Relaxed structures from a DFT study of interstitial H in amorphous In-Ga-Zn oxide (In:Ga:Zn = 5:1:3)

They can include metastable forms and reference structures, such as a clean host or a free molecule. Learned potentials proposed many of the starting structures, and made any amorphous part.

A periodic cell (Ga8HIn40O96Zn24, charge +1), relaxed in r2SCAN:
169
Lattice="12.8931 0 0 0 12.8931 0 0 0 12.8931" pbc="T T T"
In 1.034 10.522 0.013
Zn 2.814 5.63 0.101
In 9.759 8.423 0.075
In 5.652 10.258 0.165
In 6.382 6.854 0.299
O 11.458 1.422 0.364
O 1.373 2.554 0.58
O 8.781 12.543 0.591
Zn 0.124 4.023 0.668
O 4.261 6.896 0.671
O 4.71 12.02 0.685
O 1.928 12.266 0.781
O 5.955 1.974 1.035
O 0.103 9.109 1.093
Zn 7.906 1.367 1.213
O 6.957 4.82 1.227
O 8.22 7.26 1.151
In 3.313 2.427 1.302
O 9.322 2.777 1.277
In 9.128 4.951 1.373
O 1.231 5.638 1.375
O 7.18 10.143 1.561
O 4.499 9.551 1.827
Zn 0.855 7.552 1.881
O 10.525 6.39 2.005
O 9.922 9.385 2.029
H 1.691 5.137 2.105
In 8.793 11.271 2.246
Ga 4.157 7.793 2.337
In 11.049 1.825 2.411
O 12.153 3.801 2.442
In 3.563 11.932 2.352
Zn 11.778 9.509 2.555
O 3.72 1.083 2.835
O 2.537 3.812 2.8
O 2.433 7.78 2.938
O 7.31 0.845 3.056
Zn 5.565 1.61 3.064
O 5.369 6.607 3.096
In 9.037 7.598 3.14
O 0.061 1.176 3.246
O 9.978 12.838 3.196
In 6.63 4.98 3.297
In 11.864 5.726 3.417
O 12.457 7.781 3.45
In 6.133 9.851 3.367
O 8.657 5.307 3.536
In 0.832 3.091 3.721
O 2.234 11.229 3.837
O 5.392 3.429 3.876
O 5.134 11.651 3.956
O 11.935 10.72 4.135
Ga 8.591 1.387 4.214
O 10.115 2.433 4.178
Zn 3.687 4.372 4.162
Zn 2.71 9.386 4.217
O 8.055 10.852 4.217
O 7.266 8.192 4.299
O 4.544 8.772 4.313
In 0.451 12.396 4.419
O 0.819 5.326 4.504
Zn 2.003 6.822 4.62
Ga 5.389 7.223 4.965
O 10.035 8.216 4.987
In 10.205 11.886 5.081
In 9.36 4.122 5.237
O 3.726 6.101 5.237
Zn 6.701 12.184 5.24
O 7.71 2.826 5.291
O 11.134 5.188 5.3
In 12.172 8.735 5.316
O 6.451 5.6 5.438
In 3.637 12.082 5.444
O 1.458 8.511 5.465
O 8.446 0.224 5.679
O 1.908 0.273 5.8
O 0.698 2.973 5.835
In 8.255 9.352 5.814
O 11.861 0.022 5.983
O 3.656 3.517 6.043
In 5.867 3.577 6.045
O 5.182 0.369 6.166
Zn 2.389 2.063 6.438
Zn 10.111 6.804 6.406
In 0.094 5.199 6.538
O 3.598 10.343 6.622
In 11.97 2.046 6.709
O 5.665 7.958 6.738
O 6.718 10.704 6.758
O 9.552 10.791 6.759
Ga 3.523 5.217 6.881
O 12.545 10.07 6.897
Zn 8.231 1.688 6.992
O 10.008 2.628 7.03
O 8.95 5.325 7.004
O 11.999 7.132 6.961
In 1.703 9.531 7.244
In 7.118 6.454 7.295
Ga 5.218 9.682 7.265
O 8.615 8.04 7.456
O 1.931 5.725 7.555
Zn 12.651 12.003 7.626
O 6.373 2.387 7.683
O 5.163 5.108 7.736
Ga 5.016 1.082 7.843
Zn 10.87 10.096 7.944
Zn 8.097 11.699 7.97
O 12.19 4.006 8.095
O 3.238 1.545 8.171
O 12.733 1.096 8.457
In 10.001 4.098 8.547
O 1.427 11.323 8.508
O 8.592 0.646 8.647
Zn 11.626 7.267 8.854
O 2.181 8.44 8.91
O 4.968 9.809 9.134
O 11.32 11.648 9.125
In 1.895 0.342 9.196
O 5.843 0.36 9.294
In 10.622 0.692 9.347
O 6.9 6.852 9.349
O 10.769 8.901 9.417
O 8.072 3.985 9.474
In 8.672 8.652 9.498
In 2.074 6.374 9.62
O 8.051 10.626 9.605
O 10.335 5.854 9.738
In 7.105 2.074 9.757
In 5.393 5.176 9.796
Zn 5.38 11.535 9.939
In 0.105 3.292 9.96
Zn 5.492 8.151 9.974
O 10.832 2.682 10.111
O 2.037 4.25 10.07
O 0.022 6.609 10.101
In 2.42 10.108 10.073
O 4.077 6.728 10.254
O 3.309 12.026 10.322
O 5.247 3.203 10.476
In 8.352 5.709 10.699
Zn 11.535 10.461 10.706
O 1.291 1.614 10.777
In 3.189 2.86 11.055
O 0.395 9.555 11.057
O 9.799 0.376 11.216
O 8.614 7.714 11.337
Ga 11.245 5.642 11.399
In 8.44 11.665 11.412
O 6.472 5.44 11.629
Ga 0.222 7.783 11.562
O 6.374 11.809 11.654
O 7.655 2.213 11.803
O 12.393 4.275 11.78
O 1.904 7.083 11.947
O 5.69 8.516 11.92
In 9.838 2.488 12.042
O 10.039 10.369 12.046
Zn 3.644 8.068 12.073
O 2.993 9.929 12.099
O 9.664 4.781 12.182
O 12.498 11.94 12.19
Zn 3.3 12.323 12.21
O 3.833 1.334 12.295
O 11.48 7.27 12.283
Zn 5.691 0.543 12.627
In 6.082 3.579 12.586
In 0.559 0.852 12.733
O 3.863 4.026 12.831
Zn 10.712 12.449 12.804

A periodic cell (Ga8HIn40O96Zn24, charge +1), relaxed in HSE06:
169
Lattice="12.8931 0 0 0 12.8931 0 0 0 12.8931" pbc="T T T"
In 0.98 10.547 0.043
Zn 2.83 5.635 0.092
In 9.729 8.425 0.054
In 5.696 10.253 0.181
In 6.383 6.848 0.26
O 11.461 1.443 0.369
O 1.361 2.571 0.539
O 8.79 12.531 0.599
Zn 0.117 4.038 0.681
O 4.281 6.879 0.678
O 4.682 11.976 0.678
O 1.898 12.287 0.782
O 6.007 1.956 0.997
O 8.203 7.275 1.13
O 0.112 9.116 1.122
Zn 7.935 1.36 1.223
O 6.951 4.83 1.228
In 3.267 2.443 1.296
O 9.334 2.789 1.256
In 9.111 4.947 1.375
O 1.249 5.634 1.375
O 7.196 10.165 1.573
O 4.558 9.489 1.809
Zn 0.866 7.552 1.895
O 10.503 6.37 2.028
O 9.919 9.376 2.016
H 1.695 5.131 2.103
Ga 4.175 7.765 2.349
In 8.807 11.268 2.256
In 11.052 1.834 2.412
In 3.558 11.978 2.351
O 12.155 3.815 2.46
Zn 11.767 9.492 2.571
O 3.747 1.112 2.787
O 2.514 3.796 2.824
O 2.449 7.771 2.942
Zn 5.585 1.656 3.025
O 7.318 0.864 3.064
O 5.333 6.569 3.143
In 9.035 7.603 3.122
O 9.999 12.822 3.189
O 0.055 1.195 3.259
In 6.633 4.996 3.302
In 11.849 5.728 3.438
In 6.136 9.844 3.362
O 8.645 5.298 3.538
O 12.464 7.765 3.466
In 0.808 3.108 3.747
O 2.241 11.232 3.805
O 5.415 3.445 3.885
O 5.117 11.64 3.935
O 10.087 2.45 4.143
O 11.954 10.723 4.141
Ga 8.579 1.404 4.228
Zn 3.698 4.361 4.163
Zn 2.719 9.387 4.192
O 8.04 10.857 4.205
O 7.294 8.2 4.269
O 4.555 8.767 4.312
In 0.463 12.404 4.402
O 0.802 5.33 4.533
Zn 1.992 6.827 4.63
Ga 5.351 7.206 4.989
O 10.052 8.215 4.974
In 10.231 11.909 5.075
In 9.36 4.125 5.238
Zn 6.715 12.17 5.236
O 7.718 2.835 5.321
O 11.131 5.175 5.305
O 3.705 6.09 5.26
In 12.188 8.737 5.322
In 3.653 12.057 5.44
O 6.449 5.603 5.456
O 1.471 8.532 5.467
O 8.467 0.229 5.674
O 1.94 0.265 5.745
O 0.696 2.962 5.847
In 8.274 9.354 5.785
O 11.884 0.029 5.969
O 3.671 3.503 6.04
In 5.877 3.591 6.06
O 5.192 0.32 6.185
Zn 2.403 2.044 6.421
Zn 10.116 6.805 6.389
In 0.088 5.196 6.556
O 3.617 10.34 6.627
In 11.989 2.035 6.734
O 5.667 7.951 6.732
O 6.747 10.688 6.738
O 9.575 10.788 6.72
Ga 3.515 5.191 6.889
O 12.566 10.055 6.903
Zn 8.255 1.693 6.994
O 10.04 2.642 7.02
O 8.959 5.333 7.002
O 12.001 7.121 6.961
In 1.73 9.54 7.244
In 7.13 6.465 7.288
Ga 5.247 9.681 7.26
O 8.601 8.056 7.447
O 1.931 5.7 7.576
Zn 12.641 11.996 7.629
O 6.365 2.376 7.679
O 5.152 5.084 7.736
Ga 5.023 1.064 7.844
Zn 10.878 10.09 7.925
Zn 8.132 11.689 7.956
O 12.207 4.002 8.118
O 3.238 1.507 8.151
O 12.719 1.06 8.455
In 10.018 4.094 8.544
O 1.422 11.334 8.507
O 8.61 0.654 8.641
Zn 11.631 7.257 8.861
O 2.185 8.471 8.923
O 5.05 9.805 9.114
O 11.298 11.644 9.12
In 1.895 0.346 9.199
O 5.837 0.371 9.313
O 6.888 6.825 9.333
In 10.624 0.686 9.365
O 10.755 8.89 9.391
O 8.098 3.976 9.453
In 8.668 8.661 9.483
In 2.082 6.386 9.62
O 8.099 10.637 9.601
In 7.104 2.082 9.743
O 10.345 5.838 9.743
In 5.388 5.167 9.785
Zn 5.359 11.536 9.945
In 0.108 3.33 9.996
Zn 5.456 8.133 9.973
O 10.849 2.673 10.121
O 2.035 4.26 10.12
O 0.05 6.634 10.1
In 2.309 10.125 10.106
O 4.071 6.698 10.231
O 3.28 12.004 10.321
O 5.238 3.209 10.482
In 8.345 5.701 10.668
Zn 11.485 10.439 10.691
O 1.284 1.622 10.761
In 3.191 2.864 11.077
O 0.348 9.562 11.082
O 9.784 0.38 11.218
O 8.609 7.704 11.302
Ga 11.207 5.651 11.424
In 8.44 11.669 11.41
O 6.479 5.427 11.615
Ga 0.22 7.781 11.571
O 6.38 11.791 11.664
O 7.675 2.253 11.761
O 12.372 4.305 11.793
O 5.658 8.522 11.925
In 9.828 2.504 12.029
O 1.911 7.112 11.966
O 10.005 10.352 12.034
O 2.909 9.957 12.112
O 9.636 4.798 12.184
Zn 3.621 8.13 12.159
O 12.481 11.961 12.204
Zn 3.273 12.299 12.215
O 3.807 1.324 12.303
O 11.466 7.284 12.28
Zn 5.652 0.521 12.634
In 6.1 3.574 12.58
In 0.548 0.866 12.719
O 3.875 4.011 12.847
Zn 10.702 12.482 12.81

A periodic cell (Ga8HIn40O96Zn24, charge -1), relaxed in r2SCAN:
169
Lattice="12.8931 0 0 0 12.8931 0 0 0 12.8931" pbc="T T T"
In 9.707 8.463 0.017
In 1.047 10.548 0.012
In 5.657 10.225 0.134
O 3.933 3.884 0.282
O 11.433 1.444 0.367
O 1.506 2.585 0.394
In 6.356 6.859 0.373
Zn 0.265 4.108 0.644
O 4.743 12.002 0.623
O 8.768 12.55 0.617
O 4.071 6.775 0.686
O 1.938 12.318 0.767
O 6.026 1.889 1.113
O 8.355 7.181 1.057
O 0.107 9.129 1.061
O 9.298 2.778 1.342
O 6.91 4.803 1.279
Zn 1.112 7.494 1.28
Zn 7.93 1.333 1.364
In 3.334 2.084 1.385
In 9.068 4.981 1.388
Zn 2.984 5.21 1.382
O 7.195 10.115 1.55
O 1.051 5.604 1.603
O 4.433 9.624 1.841
O 9.98 9.368 2.005
O 10.55 6.295 2.088
In 8.841 11.232 2.233
Ga 4.145 7.805 2.263
In 11.044 1.82 2.437
O 12.159 3.688 2.4
O 5.942 7.277 2.445
In 3.739 11.702 2.351
Zn 11.864 9.377 2.57
O 2.386 7.834 2.797
O 2.603 3.422 2.855
H 4.155 5.519 2.892
O 3.893 0.832 2.954
Zn 5.633 1.691 3.144
In 9.13 7.59 3.126
O 9.988 0.013 3.206
O 7.342 0.837 3.233
O 0.083 1.1 3.17
In 6.392 5.338 3.249
In 12.158 5.728 3.206
In 6.199 9.54 3.318
O 8.475 5.404 3.524
O 12.559 7.773 3.539
In 0.802 3.037 3.701
O 2.297 11.173 3.803
O 5.532 3.496 3.923
O 5.278 11.376 4.001
Zn 3.697 4.357 4.093
Zn 2.653 9.326 4.134
O 11.964 10.697 4.11
O 8.321 10.868 4.242
Ga 8.671 1.385 4.343
O 10.219 2.429 4.344
O 4.494 8.54 4.264
Zn 1.868 6.845 4.41
O 7.449 8.218 4.369
In 0.478 12.34 4.361
O 0.906 5.215 4.537
In 9.345 4.243 5.035
O 10.104 8.227 5.021
In 10.232 11.828 5.056
Zn 6.793 12.127 5.119
O 11.159 5.227 5.155
In 3.705 12.076 5.347
O 7.818 2.864 5.44
O 6.261 5.777 5.434
O 3.512 6.137 5.378
Ga 5.004 7.235 5.413
In 12.211 8.717 5.352
O 1.514 8.501 5.49
O 1.94 0.218 5.699
O 8.477 0.199 5.773
O 0.656 2.917 5.808
In 8.366 9.356 5.844
O 11.889 12.874 5.949
O 3.637 3.481 5.954
In 5.885 3.621 6.03
O 5.246 0.344 6.099
Zn 2.352 2.011 6.337
Zn 10.159 6.742 6.319
In 0.048 5.166 6.492
O 3.657 10.387 6.627
In 11.937 1.999 6.655
O 6.773 10.69 6.749
O 9.607 10.789 6.812
Ga 3.394 5.074 6.919
O 8.952 5.276 6.933
O 12.586 10.083 6.901
O 12.002 7.094 6.967
O 5.582 8.006 6.968
Zn 8.164 1.662 7.079
In 1.755 9.582 7.232
In 7.135 6.456 7.322
Ga 5.256 9.796 7.359
O 10.053 2.234 7.455
O 8.607 7.995 7.487
O 1.83 5.573 7.64
Zn 12.675 12.059 7.635
O 6.298 2.411 7.676
O 5.063 5.073 7.747
Ga 4.978 1.071 7.762
Zn 8.101 11.702 7.931
O 3.201 1.504 8.027
Zn 10.953 10.136 7.983
O 12.102 4.014 8.055
O 12.812 1.152 8.417
O 1.44 11.352 8.498
In 9.958 4.073 8.556
O 8.374 0.593 8.77
Zn 11.556 7.231 8.83
O 2.155 8.441 8.899
O 11.284 11.771 9.105
In 1.914 0.39 9.192
In 10.48 0.81 9.244
O 4.97 9.848 9.209
O 5.664 0.437 9.32
O 6.782 6.781 9.354
O 10.807 8.917 9.422
O 8.014 3.994 9.453
In 8.721 8.692 9.483
In 1.991 6.354 9.631
O 8.052 10.628 9.566
O 10.281 5.844 9.746
In 6.943 2.124 9.788
In 5.279 5.189 9.844
In 0.06 3.263 9.935
Zn 5.453 8.152 10.029
Zn 5.302 11.603 9.975
O 1.979 4.246 10.135
O 12.871 6.648 10.088
In 2.381 10.1 10.091
O 10.809 2.721 10.168
O 3.957 6.758 10.308
O 3.264 12.023 10.331
O 5.107 3.256 10.583
In 8.277 5.713 10.716
Zn 11.528 10.652 10.722
O 1.261 1.601 10.784
O 0.337 9.682 10.994
O 9.801 0.413 11.2
O 8.536 7.745 11.276
In 8.44 11.725 11.325
In 3.02 2.979 11.383
Ga 11.2 5.621 11.418
Ga 0.065 7.913 11.474
O 6.397 11.801 11.627
O 6.418 5.441 11.676
O 7.585 2.222 11.799
O 12.372 4.276 11.782
O 5.614 8.453 11.98
O 9.991 10.404 12
In 9.789 2.497 12.073
Zn 3.48 7.878 12.095
O 2.986 9.893 12.096
O 9.608 4.766 12.188
O 1.62 7.31 12.187
O 11.37 7.303 12.221
O 12.451 11.95 12.241
Zn 3.295 12.328 12.208
O 3.89 1.307 12.305
Zn 5.765 0.54 12.623
In 0.517 0.875 12.726
In 6.032 3.564 12.681
Zn 10.67 12.495 12.824

A periodic cell (Ga8HIn40O96Zn24, charge -1), relaxed in HSE06:
169
Lattice="12.8931 0 0 0 12.8931 0 0 0 12.8931" pbc="T T T"
In 1.002 10.566 0.018
In 5.672 10.213 0.158
O 3.932 3.862 0.295
O 11.433 1.46 0.361
O 1.48 2.59 0.369
In 6.345 6.842 0.377
O 4.701 11.96 0.61
O 8.774 12.526 0.624
Zn 0.254 4.116 0.656
O 4.076 6.78 0.692
O 1.874 12.348 0.722
O 8.348 7.184 1.039
O 6.068 1.878 1.066
O 0.112 9.156 1.094
O 9.308 2.79 1.307
O 6.904 4.798 1.28
Zn 1.107 7.507 1.309
Zn 7.958 1.327 1.357
In 3.27 2.077 1.372
In 9.053 4.979 1.383
Zn 2.979 5.215 1.37
O 1.047 5.606 1.619
O 7.184 10.136 1.581
O 4.451 9.609 1.86
O 9.97 9.358 1.991
O 10.532 6.272 2.105
In 8.849 11.222 2.243
Ga 4.154 7.791 2.277
In 11.041 1.823 2.429
O 12.155 3.691 2.415
O 5.944 7.251 2.45
In 3.795 11.701 2.384
Zn 11.85 9.382 2.584
O 2.399 7.825 2.811
O 3.922 0.839 2.889
O 2.575 3.383 2.875
H 4.135 5.524 2.901
Zn 5.643 1.73 3.087
In 9.134 7.59 3.109
O 10.003 0.006 3.183
O 7.342 0.862 3.218
O 0.064 1.11 3.194
In 12.148 5.726 3.219
In 6.395 5.335 3.253
In 6.195 9.525 3.328
O 8.463 5.406 3.521
O 12.546 7.766 3.549
In 0.776 3.041 3.717
O 2.325 11.178 3.792
O 5.545 3.511 3.931
O 5.28 11.362 4.018
Zn 3.692 4.321 4.087
Zn 2.659 9.323 4.125
O 11.98 10.71 4.119
O 8.352 10.885 4.247
Ga 8.644 1.411 4.338
O 10.16 2.46 4.275
O 7.488 8.244 4.343
O 4.508 8.518 4.27
Zn 1.869 6.837 4.423
In 0.487 12.346 4.352
O 0.884 5.217 4.554
In 9.335 4.255 5.028
O 10.12 8.226 5.018
In 10.241 11.861 5.042
Zn 6.803 12.112 5.142
O 11.156 5.207 5.16
O 6.264 5.778 5.449
O 3.506 6.123 5.391
Ga 4.989 7.216 5.43
In 12.224 8.72 5.353
In 3.71 12.039 5.381
O 7.815 2.888 5.461
O 1.522 8.511 5.491
O 1.96 0.203 5.672
O 8.484 0.221 5.756
O 0.659 2.909 5.815
In 8.4 9.364 5.829
O 11.9 12.884 5.939
O 3.648 3.466 5.953
In 5.885 3.636 6.044
O 5.242 0.292 6.137
Zn 2.364 1.991 6.331
Zn 10.181 6.733 6.296
In 0.044 5.158 6.502
O 3.673 10.361 6.642
In 11.981 1.982 6.701
O 6.797 10.673 6.737
O 9.625 10.804 6.787
Ga 3.388 5.05 6.917
O 8.963 5.292 6.931
O 12.605 10.07 6.901
O 12.011 7.08 6.965
O 5.591 7.997 6.963
Zn 8.186 1.679 7.073
In 1.769 9.574 7.237
In 7.156 6.477 7.317
Ga 5.285 9.784 7.362
O 10.092 2.241 7.455
O 8.593 8.026 7.493
O 1.83 5.555 7.644
Zn 12.679 12.055 7.634
O 6.29 2.409 7.672
Ga 4.986 1.062 7.778
O 5.036 5.052 7.759
Zn 8.125 11.699 7.926
O 3.206 1.477 8.023
Zn 10.963 10.149 7.966
O 12.128 4.008 8.079
O 12.847 1.113 8.41
O 1.446 11.349 8.496
In 9.984 4.071 8.554
O 8.381 0.612 8.747
Zn 11.572 7.229 8.836
O 2.167 8.461 8.909
O 11.271 11.784 9.097
In 1.919 0.389 9.192
O 5.05 9.847 9.203
O 5.672 0.451 9.343
In 10.462 0.807 9.256
O 6.762 6.742 9.339
O 8.051 3.986 9.434
O 10.815 8.921 9.394
In 8.748 8.72 9.479
In 2.001 6.359 9.61
O 8.093 10.648 9.57
O 10.296 5.832 9.745
In 6.95 2.138 9.775
In 5.262 5.197 9.845
In 0.069 3.299 9.97
Zn 5.457 8.148 10.045
Zn 5.29 11.608 9.989
O 0.013 6.674 10.084
In 2.311 10.113 10.109
O 10.831 2.703 10.174
O 1.983 4.26 10.166
O 3.946 6.759 10.313
O 3.249 12.01 10.325
O 5.102 3.273 10.589
In 8.265 5.705 10.69
Zn 11.501 10.657 10.72
O 1.258 1.614 10.766
O 0.307 9.679 11.01
O 9.766 0.416 11.199
O 8.545 7.729 11.233
In 8.431 11.717 11.343
In 3.027 2.982 11.388
Ga 11.167 5.628 11.434
Ga 0.068 7.906 11.485
O 6.42 5.441 11.674
O 6.396 11.781 11.65
O 7.605 2.276 11.759
O 12.357 4.305 11.788
O 5.616 8.454 12.002
O 9.953 10.372 11.981
In 9.777 2.514 12.056
Zn 3.46 7.891 12.111
O 2.929 9.903 12.093
O 9.587 4.782 12.183
O 1.605 7.327 12.232
O 11.36 7.311 12.213
O 12.414 11.958 12.217
Zn 3.26 12.312 12.209
O 3.861 1.3 12.307
Zn 5.716 0.515 12.635
In 0.495 0.883 12.684
In 6.037 3.563 12.671
Zn 10.657 12.528 12.824
In 9.688 8.453 12.889

A periodic cell (Ga8In40O96Zn24), relaxed in r2SCAN:
168
Lattice="12.8931 0 0 0 12.8931 0 0 0 12.8931" pbc="T T T"
O 3.937 3.978 0.133
In 9.744 8.446 0.07
In 5.669 10.227 0.142
O 11.477 1.425 0.391
In 6.338 6.786 0.396
O 1.487 2.6 0.515
Zn 0.233 4.119 0.644
O 8.818 12.567 0.605
O 4.759 12.011 0.667
O 4.197 6.788 0.806
O 1.977 12.306 0.78
O 6.005 1.912 1.089
Zn 2.854 5.294 1.127
O 0.091 9.217 1.095
O 8.219 7.251 1.164
Zn 7.953 1.367 1.292
In 3.4 2.239 1.332
O 9.357 2.785 1.338
O 6.984 4.781 1.257
In 9.166 4.969 1.372
Zn 1.067 7.593 1.425
O 0.986 5.67 1.56
O 7.209 10.166 1.551
O 4.529 9.583 1.839
O 10.56 6.401 1.999
O 9.953 9.389 2.031
In 8.846 11.275 2.245
In 3.635 11.82 2.34
O 12.171 3.742 2.417
Ga 4.182 7.835 2.401
In 11.107 1.838 2.455
Zn 11.834 9.477 2.585
O 2.725 3.753 2.745
O 3.793 0.965 2.912
O 2.413 7.836 2.866
Zn 5.62 1.55 3.131
O 5.438 6.613 3.098
In 9.115 7.596 3.142
O 7.393 0.874 3.155
O 0.16 1.185 3.204
In 12.151 5.793 3.194
O 10.012 12.877 3.239
In 6.648 4.959 3.312
In 6.203 9.832 3.369
O 8.661 5.325 3.509
O 12.508 7.839 3.501
In 0.918 3.15 3.635
O 2.284 11.21 3.834
O 5.481 3.38 3.94
O 5.216 11.613 3.973
O 11.965 10.74 4.144
Zn 3.747 4.327 4.198
Zn 2.691 9.367 4.213
O 8.138 10.84 4.222
Ga 8.706 1.372 4.305
O 10.27 2.399 4.35
O 7.299 8.185 4.305
O 4.556 8.74 4.28
In 0.5 12.402 4.392
O 0.947 5.276 4.507
Zn 2.034 6.829 4.508
Ga 5.436 7.218 4.976
O 10.043 8.223 5.013
In 9.449 4.203 5.118
O 11.218 5.269 5.145
In 10.263 11.838 5.097
O 3.772 6.094 5.208
Zn 6.77 12.165 5.243
In 12.217 8.712 5.345
O 7.86 2.843 5.399
In 3.693 12.085 5.424
O 6.506 5.585 5.471
O 1.522 8.473 5.502
O 8.504 0.191 5.743
O 1.957 0.256 5.768
O 0.735 2.957 5.765
In 8.294 9.316 5.834
O 11.921 0.002 5.979
O 3.71 3.506 6.05
In 5.941 3.569 6.077
O 5.252 0.346 6.176
Zn 2.395 2.058 6.412
Zn 10.169 6.771 6.373
In 0.107 5.199 6.468
O 3.658 10.352 6.628
In 12.03 2.028 6.656
O 5.707 7.943 6.739
O 6.76 10.668 6.754
O 9.584 10.755 6.779
Ga 3.553 5.217 6.857
O 12.59 10.073 6.898
O 9.046 5.251 6.981
O 12.028 7.115 6.979
Zn 8.245 1.648 7.063
In 1.754 9.558 7.244
In 7.147 6.412 7.34
Ga 5.258 9.662 7.285
O 10.123 2.248 7.436
O 1.95 5.703 7.517
O 8.64 7.973 7.481
Zn 12.707 12.044 7.641
O 6.379 2.381 7.709
Ga 5.017 1.075 7.842
O 5.162 5.122 7.777
O 12.188 4.024 8.035
Zn 10.938 10.126 7.961
Zn 8.112 11.655 7.964
O 3.245 1.525 8.104
O 12.865 1.167 8.439
O 1.462 11.335 8.509
In 10.037 4.074 8.569
O 8.439 0.568 8.742
Zn 11.641 7.256 8.865
O 2.225 8.439 8.9
O 11.313 11.748 9.087
In 1.939 0.368 9.211
In 10.537 0.794 9.237
O 5.025 9.79 9.154
O 5.734 0.418 9.375
O 6.854 6.819 9.38
O 10.822 8.922 9.42
O 8.092 3.981 9.48
In 2.068 6.352 9.546
In 8.736 8.646 9.5
O 8.077 10.594 9.602
In 7.053 2.092 9.795
O 10.357 5.855 9.752
In 0.118 3.249 9.918
In 5.334 5.2 9.859
Zn 5.375 11.544 9.938
O 2.039 4.244 10.042
O 0.087 6.664 10.113
Zn 5.486 8.147 10.063
In 2.432 10.093 10.096
O 10.87 2.708 10.162
O 3.993 6.743 10.35
O 3.323 12.011 10.32
O 5.199 3.239 10.544
In 8.345 5.705 10.72
Zn 11.56 10.59 10.698
O 1.333 1.622 10.809
O 0.392 9.649 11
O 9.838 0.402 11.188
In 3.119 2.957 11.24
O 8.603 7.721 11.329
Ga 11.263 5.635 11.42
In 8.477 11.702 11.365
Ga 0.169 7.884 11.536
O 6.415 11.776 11.639
O 6.474 5.429 11.673
O 7.656 2.21 11.825
O 12.428 4.278 11.755
O 5.626 8.421 12.014
O 10.053 10.4 12.029
In 9.865 2.478 12.072
O 3.044 9.922 12.106
O 9.675 4.771 12.19
O 11.429 7.314 12.222
Zn 3.544 7.903 12.165
O 12.528 11.98 12.184
Zn 3.339 12.324 12.202
O 3.904 1.325 12.288
O 1.702 7.359 12.352
Zn 5.766 0.523 12.618
In 6.082 3.548 12.634
In 0.578 0.89 12.751
Zn 10.736 12.47 12.795
In 1.077 10.557 12.884
